Relaxed crystal structures

CaSiN (P-3m1), relaxed in r2SCAN:
{"group": "P-3m1", "cell": {"a": 4.095, "c": 7.07}, "sites": [["Ca", "2d", "1/3", "2/3", 0.8431], ["Si", "2d", "1/3", "2/3", 0.428], ["N", "2d", "1/3", "2/3", 0.1847]]}

Ca2HgN2 (I4/mmm), relaxed in r2SCAN:
{"group": "I4/mmm", "cell": {"a": 3.578, "c": 13.341}, "sites": [["Ca", "4e", 0, 0, 0.3311], ["Hg", "2a", 0, 0, 0], ["N", "4e", 0, 0, 0.1545]]}
